Relaxed structures: P-4m2 Ga2AsP(100) [zincblende (110)] on P-43m Cu3TaSe4(110)

2 cells of Ga2AsP(100) on 1 of Cu3TaSe4(110), with [001] along [001]; the film is strained by +1.6% and +1.1% in the plane and −0.5% along its normal. The learned potential PET-MAD placed the film on the substrate, for up to three pairs of terminations. DFT then relaxed up to 6 Å on each side of the interface, with the rest of the substrate held and the rest of the film rigid, and the same atoms of each slab alone.

The interface (12 As, 15 Cu, 24 Ga, 12 P, 20 Se and 5 Ta atoms), relaxed in r2SCAN+rVV10:
88
Lattice="5.6194 0 0 0 7.947 0 0 0 57.6" pbc="T T F"
Se 4.286 4.203 7.041
Cu 3.056 6.09 7.537
Se 1.407 2.013 8.99
Ta 2.814 3.965 9.006
Cu 0.009 3.996 9.058
Se 1.389 6.023 9.152
Se 4.221 0.001 11.03
Cu 2.747 1.962 11.01
Se 4.204 3.929 11.021
Cu 2.856 5.931 11.079
Cu 0 0 13.025
Ta 2.81 0 13.025
Se 1.397 1.998 13.025
Se 1.397 5.949 13.025
Se 4.222 0 15.023
Cu 2.81 1.987 15.012
Se 4.222 3.973 15.001
Cu 2.81 5.96 15.012
Se 1.397 1.976 16.999
Cu 0 3.973 16.999
Ta 2.81 3.973 16.999
Se 1.397 5.971 16.999
Se 4.222 0 18.975
Cu 2.81 1.987 18.985
Se 4.222 3.973 18.996
Cu 2.81 5.96 18.985
Cu 0 0 20.972
Ta 2.81 0 20.972
Se 1.397 1.998 20.972
Se 1.397 5.949 20.972
Se 4.244 3.959 22.933
Cu 2.845 5.939 22.943
Se 4.221 0.004 22.967
Cu 2.794 1.994 22.957
Cu 0.042 3.983 24.913
Ta 2.855 3.963 24.946
Se 1.425 5.97 24.924
Se 1.451 2.014 24.963
Se 4.248 4.094 26.948
Cu 2.448 5.654 27.061
P 1.431 2.091 28.745
P 1.312 6.076 28.893
Ga 0.109 4.012 29.094
Ga 0.234 0.185 29.268
As 4.034 0.116 30.84
Ga 2.58 2.102 30.812
As 4.054 4.062 30.848
Ga 2.635 6.049 30.854
Ga 5.535 0.11 32.801
P 1.261 2.091 32.802
Ga 5.533 4.073 32.802
P 1.258 6.066 32.803
As 4.061 0.107 34.745
Ga 2.625 2.097 34.745
As 4.061 4.08 34.745
Ga 2.625 6.071 34.745
Ga 5.525 0.084 36.692
P 1.252 2.076 36.69
Ga 5.525 4.058 36.692
P 1.252 6.05 36.69
As 4.061 0.107 38.638
Ga 2.625 2.097 38.637
As 4.061 4.08 38.638
Ga 2.625 6.071 38.637
Ga 5.525 0.084 40.584
P 1.252 2.076 40.582
Ga 5.525 4.058 40.584
P 1.252 6.05 40.582
As 4.061 0.107 42.53
Ga 2.625 2.097 42.529
As 4.061 4.08 42.53
Ga 2.625 6.071 42.529
Ga 5.525 0.084 44.476
P 1.252 2.076 44.475
Ga 5.525 4.058 44.476
P 1.252 6.05 44.475
As 4.094 0.087 46.446
Ga 2.646 2.073 46.396
As 4.094 4.06 46.446
Ga 2.646 6.047 46.396
P 1.244 2.071 48.336
P 1.244 6.045 48.336
Ga 5.519 0.084 48.472
Ga 5.519 4.057 48.472
Ga 3.035 2.072 49.847
Ga 3.035 6.046 49.847
As 4.211 0.086 50.569
As 4.211 4.06 50.569

The strained slab of P-4m2 Ga2AsP(100) [zincblende (110)] alone (12 As, 24 Ga and 12 P atoms), relaxed in r2SCAN+rVV10:
48
Lattice="5.6194 0 0 0 7.947 0 0 0 35.84" pbc="T T F"
P 1.407 2.089 7.018
P 1.407 6.062 7.018
Ga 0.285 0.102 7.557
Ga 0.285 4.076 7.558
As 4.047 0.102 9.091
Ga 2.612 2.089 9.061
As 4.047 4.076 9.091
Ga 2.612 6.062 9.061
P 1.269 2.087 11.047
P 1.269 6.061 11.047
Ga 5.539 0.1 11.054
Ga 5.539 4.074 11.055
As 4.064 0.101 12.995
Ga 2.629 2.092 12.994
As 4.064 4.075 12.995
Ga 2.629 6.065 12.994
Ga 5.529 0.079 14.941
P 1.255 2.071 14.94
Ga 5.529 4.052 14.941
P 1.255 6.044 14.94
As 4.064 0.101 16.887
Ga 2.629 2.092 16.886
As 4.064 4.075 16.887
Ga 2.629 6.065 16.886
Ga 5.529 0.079 18.833
P 1.255 2.071 18.832
Ga 5.529 4.052 18.833
P 1.255 6.044 18.832
As 4.064 0.101 20.779
Ga 2.629 2.092 20.779
As 4.064 4.075 20.779
Ga 2.629 6.065 20.779
Ga 5.529 0.079 22.726
P 1.255 2.071 22.724
Ga 5.529 4.052 22.726
P 1.255 6.044 22.724
Ga 2.649 2.068 24.645
Ga 2.649 6.041 24.645
As 4.098 0.082 24.695
As 4.098 4.055 24.695
P 1.247 2.066 26.586
P 1.247 6.039 26.586
Ga 5.523 0.079 26.721
Ga 5.523 4.052 26.721
Ga 3.039 2.067 28.097
Ga 3.039 6.04 28.097
As 4.214 0.081 28.818
As 4.214 4.055 28.818

The interface (12 As, 15 Cu, 24 Ga, 12 P, 20 Se and 5 Ta atoms), relaxed in r2SCAN+rVV10:
88
Lattice="5.6194 0 0 0 7.947 0 0 0 57.6" pbc="T T F"
Se 4.286 4.203 7.052
Cu 3.056 6.09 7.548
Se 1.407 2.013 9.001
Ta 2.814 3.965 9.017
Cu 0.009 3.996 9.069
Se 1.389 6.023 9.164
Se 4.221 0.001 11.041
Cu 2.747 1.962 11.021
Se 4.204 3.929 11.033
Cu 2.856 5.931 11.09
Cu 0 0 13.037
Ta 2.81 0 13.037
Se 1.397 1.998 13.037
Se 1.397 5.949 13.037
Se 4.222 0 15.034
Cu 2.81 1.987 15.023
Se 4.222 3.973 15.012
Cu 2.81 5.96 15.023
Se 1.397 1.976 17.01
Cu 0 3.973 17.01
Ta 2.81 3.973 17.01
Se 1.397 5.971 17.01
Se 4.222 0 18.986
Cu 2.81 1.987 18.997
Se 4.222 3.973 19.008
Cu 2.81 5.96 18.997
Cu 0 0 20.984
Ta 2.81 0 20.984
Se 1.397 1.998 20.984
Se 1.397 5.949 20.984
Cu 2.847 5.931 22.949
Se 4.219 0 22.98
Cu 2.786 1.989 22.978
Se 4.242 3.949 22.965
Se 1.397 5.969 24.902
Se 1.442 2.013 24.986
Cu 0.022 3.978 24.955
Ta 2.839 3.968 24.969
Se 4.221 4.131 26.989
Cu 2.447 5.709 27.009
As 1.392 2.131 28.722
As 1.254 6.148 28.925
Ga 0.006 4.057 29.25
Ga 0.113 0.259 29.464
Ga 2.622 2.151 30.858
Ga 2.686 6.104 30.907
P 3.988 0.17 30.998
P 4.008 4.112 30.962
Ga 5.401 0.16 32.932
As 1.218 2.146 32.882
Ga 5.386 4.123 32.913
As 1.216 6.112 32.884
P 4.011 0.157 34.849
P 4.011 4.13 34.849
Ga 2.666 2.149 34.851
Ga 2.666 6.122 34.851
Ga 5.385 0.136 36.796
As 1.202 2.127 36.796
Ga 5.385 4.11 36.796
As 1.202 6.1 36.796
P 4.011 0.157 38.741
Ga 2.666 2.149 38.743
P 4.011 4.13 38.741
Ga 2.666 6.122 38.743
Ga 5.385 0.136 40.688
As 1.202 2.127 40.689
Ga 5.385 4.11 40.688
As 1.202 6.1 40.689
P 4.011 0.157 42.633
Ga 2.666 2.149 42.635
P 4.011 4.13 42.633
Ga 2.666 6.122 42.635
Ga 5.385 0.136 44.58
As 1.202 2.127 44.581
Ga 5.385 4.11 44.58
As 1.202 6.1 44.581
P 4.028 0.147 46.525
Ga 2.674 2.135 46.518
P 4.028 4.121 46.525
Ga 2.674 6.108 46.518
Ga 5.378 0.15 48.513
As 1.188 2.136 48.479
Ga 5.378 4.124 48.513
As 1.188 6.11 48.479
Ga 3.035 2.135 50.022
Ga 3.035 6.109 50.022
P 4.165 0.149 50.553
P 4.165 4.123 50.553

The strained slab of P-4m2 Ga2AsP(100) [zincblende (110)] alone (12 As, 24 Ga and 12 P atoms), relaxed in r2SCAN+rVV10:
48
Lattice="5.6194 0 0 0 7.947 0 0 0 35.84" pbc="T T F"
As 1.357 2.143 7.023
As 1.357 6.116 7.023
Ga 0.179 0.157 7.743
Ga 0.179 4.131 7.742
Ga 2.66 2.145 9.121
Ga 2.66 6.118 9.121
P 4.005 4.131 9.25
P 4.005 0.158 9.251
As 1.229 2.142 11.143
As 1.229 6.115 11.143
Ga 5.4 0.155 11.193
Ga 5.4 4.129 11.193
P 4.007 0.153 13.113
Ga 2.662 2.145 13.115
P 4.007 4.126 13.113
Ga 2.662 6.118 13.115
Ga 5.381 0.132 15.06
As 1.198 2.122 15.061
Ga 5.381 4.105 15.06
As 1.198 6.096 15.061
P 4.007 0.153 17.006
Ga 2.662 2.145 17.007
P 4.007 4.126 17.006
Ga 2.662 6.118 17.007
Ga 5.381 0.132 18.952
As 1.198 2.122 18.953
Ga 5.381 4.105 18.952
As 1.198 6.096 18.953
P 4.007 0.153 20.898
Ga 2.662 2.145 20.899
P 4.007 4.126 20.898
Ga 2.662 6.118 20.899
Ga 5.381 0.132 22.845
As 1.198 2.122 22.845
Ga 5.381 4.105 22.845
As 1.198 6.096 22.845
P 4.024 0.143 24.79
Ga 2.67 2.131 24.783
P 4.024 4.117 24.79
Ga 2.67 6.104 24.783
As 1.183 2.132 26.743
As 1.183 6.106 26.743
Ga 5.374 0.146 26.778
Ga 5.374 4.12 26.778
Ga 3.031 2.131 28.286
Ga 3.031 6.104 28.286
P 4.16 0.145 28.817
P 4.16 4.118 28.817
